Relaxed structures: Nb2Cu3Al

In Nb2Cu3Al, every Al atom was replaced by Ti, Ni or Ir. Each began in the structure of Nb2Cu3Al, and the atoms and the lattice relaxed within its symmetry.

Nb2Cu3Al (P63/mmc), spin-polarized, relaxed in PBEsol (VASP):
{"group": "P6_3/mmc", "cell": {"a": 4.928, "c": 7.888}, "sites": [["Al", "2a", 0, 0, 0], ["Cu", "6h", 0.1715, 0.343, 0.75], ["Nb", "4f", "1/3", "2/3", 0.0623]]}

Nb2Cu3Ni (P63/mmc), held on the lattice of Nb2Cu3Al, relaxed in PBEsol (VASP):
{"group": "P6_3/mmc", "cell": {"a": 4.928, "c": 7.888}, "sites": [["Cu", "6h", 0.1688, 0.3375, 0.75], ["Nb", "4f", "1/3", "2/3", 0.0481], ["Ni", "2a", 0, 0, 0]]}
